Relaxed structures from a DFT study of the etch step (*Si)3Si• + CH2F2(g) → (*Si)3SiF + CH2F(g) (the dangling bond taking F from CH2F2) on Si(111), with one F on each top Si atom

They can include metastable forms and reference structures, such as a clean host or a free molecule. Learned potentials proposed many of the starting structures, and made any amorphous part.

A slab (1 C, 10 F, 11 H and 54 Si atoms, net moment 1 μB), relaxed in r2SCAN+rVV10 with the first 27 atoms held:
76
Lattice="11.531 0 0 -5.7655 9.9861 0 0 0 27.5" pbc="T T F"
H 1.922 1.11 6
H 5.765 1.11 6
H 9.609 1.11 6
H 0 4.438 6
H 3.844 4.438 6
H 7.687 4.438 6
H -1.922 7.767 6
H 1.922 7.767 6
H 5.766 7.767 6
Si 1.922 1.11 7.495
Si 5.765 1.11 7.495
Si 9.609 1.11 7.495
Si 0 4.438 7.495
Si 3.844 4.438 7.495
Si 7.687 4.438 7.495
Si -1.922 7.767 7.495
Si 1.922 7.767 7.495
Si 5.766 7.767 7.495
Si 0 0 8.28
Si 3.844 0 8.28
Si 7.687 0 8.28
Si -1.922 3.329 8.28
Si 1.922 3.329 8.28
Si 5.766 3.329 8.28
Si -3.844 6.657 8.28
Si 0 6.657 8.28
Si 3.844 6.657 8.28
Si 0 0 10.629
Si -1.92 3.329 10.629
Si 1.925 3.331 10.633
Si 5.762 3.329 10.631
Si -3.839 6.659 10.623
Si -0.002 6.658 10.627
Si 3.841 6.656 10.632
Si -1.921 9.983 10.624
Si 1.923 9.985 10.629
Si 0.003 2.219 11.414
Si 3.844 2.209 11.416
Si 7.687 2.219 11.408
Si -1.921 5.547 11.415
Si 1.915 5.551 11.421
Si 5.773 5.552 11.405
Si -3.842 8.876 11.41
Si 0 8.876 11.414
Si 3.845 8.875 11.417
Si 0.003 2.219 13.77
Si 3.844 2.217 13.773
Si 7.689 2.218 13.762
Si -1.921 5.547 13.774
Si 1.921 5.55 13.781
Si 5.766 5.55 13.759
Si -3.843 8.877 13.765
Si 0.002 8.877 13.772
Si 3.845 8.876 13.775
Si 3.848 4.438 14.436
Si 1.923 1.109 14.533
Si 5.769 1.114 14.528
Si 9.611 1.111 14.526
Si 0.002 4.435 14.535
Si 7.682 4.436 14.518
Si -1.922 7.768 14.526
Si 1.924 7.769 14.538
Si 5.769 7.764 14.528
F 1.913 1.096 16.137
F 5.784 1.131 16.134
F 9.604 1.118 16.131
F -0.006 4.429 16.139
F 7.648 4.428 16.129
F -1.926 7.768 16.131
F 1.918 7.783 16.141
F 5.783 7.754 16.133
F 3.534 3.349 17.42
F 3.725 5.545 17.407
H 5.282 4.305 17.644
C 4.236 4.397 17.943
H 4.083 4.417 19.022

A slab (1 C, 10 F, 11 H and 54 Si atoms, net moment 1 μB), relaxed in r2SCAN+rVV10 with the first 27 atoms held:
76
Lattice="11.531 0 0 -5.7655 9.9861 0 0 0 27.5" pbc="T T F"
H 1.922 1.11 6
H 5.765 1.11 6
H 9.609 1.11 6
H 0 4.438 6
H 3.844 4.438 6
H 7.687 4.438 6
H -1.922 7.767 6
H 1.922 7.767 6
H 5.766 7.767 6
Si 1.922 1.11 7.495
Si 5.765 1.11 7.495
Si 9.609 1.11 7.495
Si 0 4.438 7.495
Si 3.844 4.438 7.495
Si 7.687 4.438 7.495
Si -1.922 7.767 7.495
Si 1.922 7.767 7.495
Si 5.766 7.767 7.495
Si 0 0 8.28
Si 3.844 0 8.28
Si 7.687 0 8.28
Si -1.922 3.329 8.28
Si 1.922 3.329 8.28
Si 5.766 3.329 8.28
Si -3.844 6.657 8.28
Si 0 6.657 8.28
Si 3.844 6.657 8.28
Si 0 0.001 10.627
Si 3.846 0.002 10.623
Si 7.687 0 10.626
Si 1.929 3.327 10.634
Si 5.762 3.336 10.637
Si 9.609 3.326 10.629
Si -0.003 6.653 10.62
Si 3.847 6.653 10.634
Si 7.686 6.657 10.627
Si 0.003 2.22 11.412
Si 3.849 2.212 11.43
Si 7.684 2.219 11.413
Si -1.924 5.547 11.408
Si 1.917 5.55 11.411
Si 5.773 5.554 11.442
Si -3.839 8.878 11.401
Si 0 8.87 11.397
Si 3.843 8.876 11.408
Si 0 8.866 13.745
Si 0.002 2.218 13.768
Si 3.852 2.222 13.795
Si 7.684 2.217 13.769
Si -1.927 5.545 13.764
Si 1.92 5.546 13.767
Si 5.757 5.557 13.813
Si -3.839 8.882 13.752
Si 3.841 8.879 13.761
Si 1.925 1.11 14.529
Si 5.773 1.087 14.528
Si 9.609 1.111 14.522
Si -0.001 4.438 14.522
Si 3.833 4.441 14.483
Si 7.687 4.433 14.534
Si -1.922 7.765 14.513
Si 1.922 7.764 14.519
Si 5.769 7.793 14.531
F 5.815 0.996 16.128
F 1.911 1.098 16.134
F 9.609 1.112 16.128
F -0.002 4.437 16.129
F 7.734 4.408 16.143
F -1.92 7.769 16.119
F 1.918 7.77 16.124
F 5.787 7.893 16.131
F 4.987 3.351 17.263
F 5.245 5.534 17.377
C 5.378 4.374 18.079
H 6.429 4.234 18.332
H 4.707 4.406 18.94

A slab (1 C, 10 F, 11 H and 54 Si atoms, net moment 1 μB), relaxed in r2SCAN+rVV10 with the first 27 atoms held:
76
Lattice="11.531 0 0 -5.7655 9.9861 0 0 0 27.5" pbc="T T F"
H 1.922 1.11 6
H 5.765 1.11 6
H 9.609 1.11 6
H 0 4.438 6
H 3.844 4.438 6
H 7.687 4.438 6
H -1.922 7.767 6
H 1.922 7.767 6
H 5.766 7.767 6
Si 1.922 1.11 7.495
Si 5.765 1.11 7.495
Si 9.609 1.11 7.495
Si 0 4.438 7.495
Si 3.844 4.438 7.495
Si 7.687 4.438 7.495
Si -1.922 7.767 7.495
Si 1.922 7.767 7.495
Si 5.766 7.767 7.495
Si 0 0 8.28
Si 3.844 0 8.28
Si 7.687 0 8.28
Si -1.922 3.329 8.28
Si 1.922 3.329 8.28
Si 5.766 3.329 8.28
Si -3.844 6.657 8.28
Si 0 6.657 8.28
Si 3.844 6.657 8.28
Si -0.001 0.001 10.628
Si 3.845 0.001 10.617
Si 7.69 0 10.629
Si -1.922 3.328 10.629
Si 1.924 3.334 10.634
Si 5.764 3.334 10.634
Si -3.844 6.655 10.625
Si 0 6.655 10.625
Si 3.844 6.652 10.635
Si 0.002 2.22 11.414
Si 3.845 2.212 11.412
Si 7.687 2.22 11.414
Si -1.921 5.548 11.411
Si 1.917 5.553 11.432
Si 5.771 5.554 11.431
Si -3.839 8.877 11.393
Si -0.001 8.876 11.398
Si 3.845 8.872 11.416
Si -3.837 8.876 13.74
Si -0.001 8.874 13.748
Si 0.001 2.217 13.77
Si 3.845 2.214 13.768
Si 7.688 2.217 13.771
Si -1.921 5.544 13.768
Si 1.929 5.544 13.797
Si 5.757 5.545 13.796
Si 3.845 8.872 13.774
Si 1.923 1.102 14.52
Si 5.766 1.102 14.521
Si 9.611 1.105 14.526
Si 0 4.435 14.535
Si 3.844 4.42 14.482
Si 7.687 4.437 14.532
Si -1.921 7.766 14.512
Si 1.915 7.774 14.531
Si 5.781 7.777 14.523
F 1.917 1.081 16.125
F 5.771 1.088 16.126
F 9.612 1.092 16.132
F -0.017 4.425 16.139
F 7.695 4.434 16.138
F -1.928 7.779 16.117
F 1.861 7.854 16.135
F 5.852 7.864 16.129
F 3.877 6.077 16.945
H 3.68 7.806 17.942
C 4.015 6.785 18.122
H 5.055 6.706 18.439
F 3.215 6.203 19.042

A molecule (1 C, 1 F and 2 H atoms, net moment 1 μB), relaxed in r2SCAN+rVV10:
4
pbc="F F F"
C 0.051 0.089 -0.099
H -0.857 0.413 -0.584
H 0.821 -0.517 -0.553
F -0.015 0.015 1.236
